Relaxed structures: Ca3Ag2Zn2P4

One point defect at a time was put into Ca3Ag2Zn2P4: Ag-on-P antisite (3-fold site); Zn vacancy. The perfect cell has 33 atoms. Its lattice was held, and the atoms relaxed.

A neutral Ag-on-P antisite (3-fold site) in Ca3Ag2Zn2P4 (P-3m1), 33-atom cell, relaxed in r2SCAN (VASP):
{"group": "P31m", "cell": {"a": 7.296, "c": 14.508}, "sites": [["Ag", "1a", 0, 0, 0.127], ["Ag", "1a", 0, 0, 0.8726], ["Ag", "2b", "1/3", "2/3", 0.8598], ["Ag", "3c", 0, 0.6516, 0.1394], ["Ca", "3c", 0, 0.3288, 0.7279], ["Ca", "3c", 0, 0.3367, 0.2756], ["Ca", "3c", 0, 0.3446, 0.9981], ["P", "1a", 0, 0, 0.6084], ["P", "2b", "1/3", "2/3", 0.1369], ["P", "2b", "1/3", "2/3", 0.6088], ["P", "3c", 0, 0.6674, 0.8636], ["P", "3c", 0, 0.668, 0.3931], ["Zn", "1a", 0, 0, 0.4389], ["Zn", "2b", "1/3", "2/3", 0.4391], ["Zn", "3c", 0, 0.6662, 0.5639]]}

A neutral Ag-on-P antisite (3-fold site) in Ca3Ag2Zn2P4 (P-3m1), 33-atom cell, relaxed in PBEsol (VASP):
{"group": "P31m", "cell": {"a": 7.234, "c": 14.319}, "sites": [["Ag", "1a", 0, 0, 0.111], ["Ag", "1a", 0, 0, 0.8996], ["Ag", "2b", "1/3", "2/3", 0.1445], ["Ag", "3c", 0, 0.3425, 0.8545], ["Ca", "3c", 0, 0.6398, 0.0033], ["Ca", "3c", 0, 0.6642, 0.7221], ["Ca", "3c", 0, 0.6786, 0.2718], ["P", "1a", 0, 0, 0.3928], ["P", "2b", "1/3", "2/3", 0.3896], ["P", "2b", "1/3", "2/3", 0.8623], ["P", "3c", 0, 0.3306, 0.1397], ["P", "3c", 0, 0.3326, 0.6078], ["Zn", "1a", 0, 0, 0.5621], ["Zn", "2b", "1/3", "2/3", 0.5605], ["Zn", "3c", 0, 0.3359, 0.4343]]}

A neutral Zn vacancy in Ca3Ag2Zn2P4 (P-3m1), 33-atom cell, relaxed in r2SCAN (VASP):
{"group": "P31m", "cell": {"a": 7.296, "c": 14.508}, "sites": [["Ag", "1a", 0, 0, 0.8523], ["Ag", "2b", "1/3", "2/3", 0.8597], ["Ag", "3c", 0, 0.6634, 0.1458], ["Ca", "3c", 0, 0.3154, 0.2884], ["Ca", "3c", 0, 0.3303, 0.0016], ["Ca", "3c", 0, 0.3378, 0.7175], ["P", "1a", 0, 0, 0.1376], ["P", "1a", 0, 0, 0.6137], ["P", "2b", "1/3", "2/3", 0.1331], ["P", "2b", "1/3", "2/3", 0.6063], ["P", "3c", 0, 0.6458, 0.3906], ["P", "3c", 0, 0.6664, 0.8664], ["Zn", "2b", "1/3", "2/3", 0.4344], ["Zn", "3c", 0, 0.6846, 0.554]]}

A neutral Zn vacancy in Ca3Ag2Zn2P4 (P-3m1), 33-atom cell, relaxed in PBEsol (VASP):
{"group": "P31m", "cell": {"a": 7.234, "c": 14.319}, "sites": [["Ag", "1a", 0, 0, 0.1508], ["Ag", "2b", "1/3", "2/3", 0.1403], ["Ag", "3c", 0, 0.3365, 0.8535], ["Ca", "3c", 0, 0.6605, 0.2816], ["Ca", "3c", 0, 0.671, 0.9984], ["Ca", "3c", 0, 0.6831, 0.7128], ["P", "1a", 0, 0, 0.3844], ["P", "1a", 0, 0, 0.8627], ["P", "2b", "1/3", "2/3", 0.3937], ["P", "2b", "1/3", "2/3", 0.8667], ["P", "3c", 0, 0.3334, 0.1339], ["P", "3c", 0, 0.3517, 0.6098], ["Zn", "2b", "1/3", "2/3", 0.5676], ["Zn", "3c", 0, 0.3173, 0.4442]]}
